Relaxed structures from a DFT study of interstitial B in BN (F-43m)

They can include metastable forms and reference structures, such as a clean host or a free molecule. Learned potentials proposed many of the starting structures, and made any amorphous part.

A periodic cell (B129N128, net moment 1 μB), relaxed in r2SCAN:
257
Lattice="-7.2192 7.2192 7.2192 7.2192 -7.2192 7.2192 7.2192 7.2192 -7.2192" pbc="T T T"
N 8.117 4.514 -4.511
N 6.326 6.327 -4.495
N 4.513 8.118 -4.511
B 4.511 4.512 -3.935
B 7.217 3.627 -3.6
B 3.626 7.218 -3.6
B 3.487 3.488 -3.391
B 5.535 5.536 -3.391
N 8.116 2.71 -2.706
N 9.924 4.512 -2.705
N 2.709 8.117 -2.706
N 4.511 9.925 -2.705
N 4.505 2.635 -2.612
N 2.633 4.506 -2.612
N 6.388 4.518 -2.612
N 4.517 6.389 -2.612
B 3.604 1.762 -1.752
B 7.216 1.806 -1.8
B 1.761 3.605 -1.752
B 5.426 3.597 -1.755
B 9.026 3.612 -1.798
B 3.596 5.427 -1.755
B 7.26 5.419 -1.752
B 1.805 7.218 -1.8
B 5.418 7.261 -1.752
B 3.611 9.027 -1.798
N 0.899 0.9 -0.899
N 4.51 0.877 -0.87
N 8.118 0.905 -0.905
N 2.694 2.695 -0.871
N 6.323 2.699 -0.875
N 9.926 2.71 -0.904
N 0.876 4.511 -0.87
N 4.511 4.512 -0.881
N 8.146 4.513 -0.87
N 2.698 6.325 -0.875
N 6.328 6.329 -0.871
N 0.904 8.119 -0.905
N 4.512 8.147 -0.87
N 2.709 9.927 -0.904
B 3.609 -0.014 0.016
B 7.216 0.001 -0.001
B 1.797 1.798 0.016
B 5.415 1.795 0.019
B 9.022 1.807 -0.001
B -0.015 3.61 0.016
B 3.603 3.605 0.017
B 7.228 3.607 0.019
B 1.794 5.416 0.019
B 5.418 5.419 0.017
B 0 7.217 -0.001
B 3.606 7.229 0.019
B 1.806 9.023 -0.001
N 4.511 -0.912 0.911
N 2.703 0.895 0.912
N 6.318 0.896 0.91
N 9.925 0.906 0.893
N 13.535 0.902 0.9
N 0.894 2.705 0.912
N 4.511 2.703 0.913
N 8.126 2.704 0.91
N 11.73 2.705 0.902
N 2.702 4.512 0.913
N 6.32 4.512 0.913
N 0.895 6.319 0.91
N 4.511 6.321 0.913
N 2.703 8.127 0.91
N 0.905 9.926 0.893
N 2.704 11.731 0.902
N 0.901 13.536 0.9
B 3.608 -1.809 1.808
B 1.802 -0.003 1.807
B 5.415 -0.007 1.809
B 9.03 -0.007 1.798
B 12.627 0.002 1.799
B -0.004 1.803 1.807
B 3.607 1.8 1.81
B 7.225 1.798 1.808
B 10.829 1.802 1.803
B 1.799 3.608 1.81
B 5.416 3.607 1.81
B 9.03 3.607 1.809
B -0.008 5.416 1.809
B 3.606 5.417 1.81
B 7.223 5.416 1.81
B 1.797 7.226 1.808
B 5.414 7.224 1.81
B -0.008 9.031 1.798
B 3.606 9.031 1.809
B 1.801 10.83 1.803
B 0.001 12.628 1.799
N 4.511 -2.707 2.708
N 8.124 -2.709 2.708
N 2.704 -0.907 2.708
N 6.32 -0.908 2.707
N 9.957 -0.935 2.695
N 0.904 0.905 2.709
N 4.512 0.896 2.707
N 8.131 0.892 2.705
N -0.908 2.705 2.708
N 2.705 2.706 2.708
N 6.321 2.702 2.707
N 9.931 2.703 2.707
N -2.708 4.512 2.708
N 0.895 4.513 2.707
N 4.511 4.512 2.707
N 8.126 4.511 2.707
N -0.909 6.321 2.707
N 2.701 6.322 2.707
N 6.317 6.318 2.708
N 0.891 8.132 2.705
N 4.51 8.127 2.707
N 2.702 9.932 2.707
N -0.936 9.958 2.695
B 3.607 -3.605 3.608
B 7.218 -3.611 3.614
B 1.803 -1.803 3.614
B 5.414 -1.809 3.608
B 9.023 -1.822 3.62
B 0.009 0.011 3.613
B 3.608 -0.006 3.606
B 7.224 -0.008 3.608
B -1.804 1.804 3.614
B 1.803 1.804 3.606
B 5.417 1.798 3.605
B 9.03 1.799 3.608
B -3.606 3.608 3.608
B -0.007 3.609 3.606
B 3.608 3.609 3.605
B 7.224 3.606 3.605
B -1.81 5.415 3.608
B 1.797 5.418 3.605
B 5.414 5.415 3.605
B -3.613 7.219 3.614
B -0.009 7.225 3.608
B 3.605 7.225 3.605
B -1.823 9.025 3.62
B 1.798 9.031 3.608
N 4.51 -4.503 4.505
N 8.111 -4.516 4.524
N 6.317 -2.708 4.514
N 0.911 -0.899 4.524
N 4.512 -0.912 4.505
N 8.125 -0.906 4.514
N -0.9 0.912 4.524
N 2.706 0.898 4.505
N 6.321 0.893 4.502
N 0.897 2.707 4.505
N 4.512 2.703 4.502
N 8.129 2.702 4.502
N -4.504 4.511 4.505
N -0.913 4.513 4.505
N 2.701 4.513 4.502
N 6.32 4.511 4.502
N -2.709 6.318 4.514
N 0.892 6.322 4.502
N 4.509 6.321 4.502
N -4.517 8.112 4.524
N -0.907 8.126 4.514
N 2.701 8.131 4.502
B 7.213 -5.416 5.417
B 5.413 -3.608 5.414
B 3.609 -1.807 5.414
B 7.215 -1.808 5.421
B 1.808 0.002 5.417
B 5.414 -0.014 5.399
B 0.001 1.809 5.417
B 3.607 1.794 5.395
B 7.225 1.798 5.4
B -1.808 3.61 5.414
B 1.793 3.608 5.395
B 5.418 3.604 5.397
B 9.037 3.609 5.399
B -3.609 5.414 5.414
B -0.015 5.415 5.399
B 3.603 5.42 5.397
B 7.228 5.416 5.395
B -5.417 7.214 5.417
B -1.809 7.216 5.421
B 1.797 7.226 5.4
B 5.415 7.23 5.395
B 3.608 9.038 5.399
N 6.312 -4.511 6.32
N 4.511 -2.707 6.318
N 2.71 -0.903 6.32
N 6.315 -0.905 6.315
N 0.903 0.904 6.32
N 4.512 0.878 6.286
N -0.905 2.711 6.32
N 2.696 2.697 6.287
N 6.327 2.695 6.287
N -2.708 4.512 6.318
N 0.877 4.513 6.285
N 4.511 4.512 6.293
N 8.145 4.511 6.286
N -4.512 6.313 6.32
N -0.906 6.316 6.315
N 2.694 6.329 6.287
N 6.325 6.327 6.287
N 4.509 8.146 6.286
B 5.411 -5.411 7.214
B 3.61 -3.61 7.221
B 1.818 -1.805 7.236
B 5.411 -1.805 7.221
B 0.005 0.006 7.235
B 3.61 -0.004 7.214
B -1.806 1.819 7.236
B 1.803 1.804 7.215
B 5.415 1.764 7.167
B -3.611 3.611 7.221
B -0.005 3.611 7.214
B 3.59 3.591 7.163
B 7.259 3.608 7.167
B -5.412 5.413 7.214
B -1.806 5.412 7.221
B 1.763 5.416 7.167
B 5.431 5.433 7.163
B 3.607 7.26 7.167
N 4.513 2.635 8.025
N 2.633 4.515 8.025
N 6.388 4.509 8.025
N 4.508 6.389 8.025
N 2.716 -2.707 8.13
N 6.306 -2.707 8.13
N 0.909 -0.9 8.131
N 4.511 -0.9 8.121
N -0.901 0.91 8.131
N 2.706 0.903 8.119
N 6.316 0.898 8.112
N -2.709 2.717 8.13
N 0.902 2.707 8.119
N -0.902 4.512 8.121
N 0.897 6.317 8.112
B 5.47 3.553 8.797
B 3.551 5.471 8.797
B 5.409 -3.61 9.027
B 3.613 -1.804 9.027
B 1.807 0.002 9.027
B 5.412 0.002 9.022
B 0.001 1.808 9.026
B 3.614 1.803 9.018
B -1.805 3.614 9.027
B 1.802 3.615 9.018
B 0.001 5.413 9.022
N 4.511 4.512 9.226
N 2.71 -0.9 9.927
N 0.898 0.899 9.929
N 4.509 0.906 9.928
N -0.902 2.711 9.927
N 2.696 2.697 9.943
B 1.81 -1.804 10.825
B -0.001 0 10.825
B -1.805 1.811 10.825
B 1.793 1.794 10.832
N 0.906 -0.903 11.724
N -0.904 0.907 11.724
B 0 0.001 14.434
